Relaxed structures: I-42m Zr3GeO8(001) on Pca21 ZrO2(100)

1 cell of Zr3GeO8(001) on 1 of ZrO2(100), with [100] along [010]; the film is strained by +1.5% and +1.1% in the plane and −0.7% along its normal. The learned potential PET-MAD placed the film on the substrate, for up to three pairs of terminations. DFT then relaxed up to 6 Å on each side of the interface, with the rest of the substrate held and the rest of the film rigid, and the same atoms of each slab alone.

The interface (4 Ge, 60 O and 26 Zr atoms), relaxed in r2SCAN+rVV10:
90
Lattice="5.0641 0 0 0 5.0854 0 0 0 51.84" pbc="T T F"
O 0.026 3.837 6.643
O 2.509 1.144 6.825
Zr 1.216 2.555 7.593
Zr 3.831 5.036 7.749
O 2.74 3.485 8.448
O 0.097 1.267 8.704
O 0.111 3.8 9.241
O 2.765 0.863 9.57
Zr 3.851 2.543 10.189
Zr 1.19 5.065 10.477
O 2.205 3.311 11.072
O 4.886 1.264 11.491
O 4.88 3.803 11.812
O 2.175 0.709 12.283
Zr 1.179 2.551 12.819
Zr 3.885 0.008 13.144
O 2.889 3.252 13.68
O 0.195 1.272 14.207
O 0.195 3.814 14.392
O 2.889 0.709 14.919
Zr 3.885 2.551 15.455
Zr 1.179 0.008 15.78
O 2.175 3.252 16.316
O 4.869 1.272 16.843
O 4.869 3.814 17.028
O 2.175 0.709 17.555
Zr 1.179 2.551 18.091
Zr 3.885 0.008 18.416
O 2.889 3.252 18.952
O 0.194 1.268 19.461
O 0.192 3.811 19.685
O 2.88 0.729 20.174
Zr 3.884 2.544 20.733
Zr 1.192 0.011 21.05
O 2.222 3.303 21.628
O 4.886 1.263 22.073
O 4.9 3.802 22.352
O 2.212 0.781 22.788
Zr 1.188 2.546 23.398
Zr 3.876 0.009 23.67
O 2.794 3.381 24.339
O 0.149 1.257 24.663
O 0.133 3.812 25.053
O 2.834 0.863 25.369
Zr 3.822 2.549 26.097
Zr 1.224 0.042 26.272
O 2.243 3.475 27.052
O 0.216 1.56 27.191
O 4.839 4.049 27.753
O 2.636 1.025 27.903
Zr 1.268 2.525 28.763
Ge 3.784 5.074 28.771
O 4.857 1.053 29.709
O 2.722 3.971 29.682
O 2.234 1.538 30.434
O 0.253 3.526 30.389
Zr 1.252 5.064 31.35
Zr 3.784 2.522 31.358
O 4.769 0.972 32.296
O 2.798 4.072 32.296
O 2.314 1.433 33.018
O 0.189 3.612 33.018
Zr 3.784 5.066 33.95
Ge 1.252 2.523 33.951
O 0.158 1.464 34.883
O 2.341 3.586 34.883
O 2.791 0.97 35.605
O 4.772 4.082 35.605
Zr 3.784 2.522 36.542
Zr 1.252 5.064 36.551
O 0.266 1.53 37.488
O 2.237 3.514 37.488
O 2.721 1.069 38.211
O 4.846 3.975 38.211
Zr 1.252 2.524 39.142
Ge 3.784 5.066 39.143
O 4.873 1.044 40.076
O 2.691 4.007 40.076
O 2.238 1.546 40.835
O 0.265 3.501 40.834
Zr 1.256 5.063 41.74
Zr 3.786 2.518 41.767
O 4.763 0.95 42.626
O 2.812 4.088 42.627
O 2.354 1.425 43.567
O 0.155 3.611 43.567
Zr 3.787 5.062 44.278
Ge 1.255 2.519 44.514
O 0.083 1.337 45.199
O 2.427 3.698 45.201

The strained slab of I-42m Zr3GeO8(001) alone (4 Ge, 32 O and 12 Zr atoms), relaxed in r2SCAN+rVV10:
48
Lattice="5.0641 0 0 0 5.0854 0 0 0 33.6" pbc="T T F"
O 2.611 1.161 6.826
O 4.96 3.889 6.826
Zr 3.785 2.524 7.752
Zr 1.252 5.067 7.759
O 0.245 1.515 8.624
O 2.263 3.536 8.624
O 2.701 1.07 9.461
O 4.873 3.983 9.461
Zr 1.254 2.526 10.335
Ge 3.787 5.069 10.358
O 4.876 1.069 11.261
O 2.696 3.984 11.261
O 2.243 1.538 12.009
O 0.265 3.514 12.009
Zr 3.785 2.526 12.944
Zr 1.253 5.069 12.935
O 4.771 0.976 13.882
O 2.8 4.077 13.882
O 2.316 1.438 14.604
O 0.19 3.617 14.604
Ge 1.253 2.528 15.536
Zr 3.785 5.071 15.535
O 0.16 1.469 16.469
O 2.342 3.591 16.469
O 2.792 0.974 17.191
O 4.773 4.087 17.191
Zr 3.785 2.527 18.128
Zr 1.253 5.069 18.137
O 0.268 1.534 19.074
O 2.239 3.519 19.074
O 2.722 1.074 19.796
O 4.848 3.98 19.797
Zr 1.253 2.529 20.728
Ge 3.785 5.071 20.729
O 4.874 1.049 21.661
O 2.692 4.012 21.662
O 2.239 1.551 22.42
O 0.266 3.505 22.42
Zr 1.257 5.067 23.326
Zr 3.788 2.523 23.352
O 4.764 0.955 24.212
O 2.813 4.093 24.212
O 2.356 1.43 25.153
O 0.156 3.616 25.153
Zr 3.788 5.067 25.863
Ge 1.256 2.524 26.1
O 0.084 1.342 26.785
O 2.428 3.703 26.787

The strained slab of I-42m Zr3GeO8(001) alone (4 Ge, 32 O and 12 Zr atoms), relaxed in r2SCAN+rVV10:
48
Lattice="5.0641 0 0 0 5.0854 0 0 0 33.6" pbc="T T F"
O 2.647 1.332 6.817
O 0.304 4.051 6.83
Ge 1.474 0.146 7.492
Zr 3.993 2.675 7.743
O 0.399 1.254 8.447
O 2.596 4.165 8.438
O 3.002 1.68 9.421
O 4.94 3.613 9.401
Zr 1.322 2.486 10.283
Zr 3.818 5.084 10.264
O 0.347 0.941 11.179
O 2.316 4.058 11.18
O 2.779 1.394 11.965
O 4.94 3.564 11.968
Ge 3.856 2.483 12.872
Zr 1.324 5.026 12.87
O 4.945 1.42 13.804
O 2.762 3.542 13.804
O 2.312 0.924 14.526
O 0.331 4.037 14.526
Zr 1.324 2.485 15.463
Zr 3.856 5.027 15.472
O 4.841 1.492 16.409
O 2.87 3.477 16.409
O 2.386 1.031 17.132
O 0.261 3.937 17.131
Zr 3.856 2.483 18.063
Ge 1.324 5.026 18.064
O 0.23 1 18.997
O 2.413 3.963 18.997
O 2.863 1.494 19.718
O 4.844 3.467 19.719
Zr 1.324 2.485 20.664
Zr 3.856 5.027 20.656
O 0.338 0.934 21.602
O 2.309 4.035 21.602
O 2.774 1.39 22.341
O 4.941 3.577 22.341
Ge 3.857 2.483 23.245
Zr 1.325 5.026 23.272
O 4.948 1.404 24.145
O 2.768 3.562 24.148
O 2.34 0.949 24.978
O 0.315 4.013 24.979
Zr 1.329 2.483 25.843
Zr 3.861 5.026 25.856
O 5.043 1.298 26.79
O 2.673 3.672 26.791
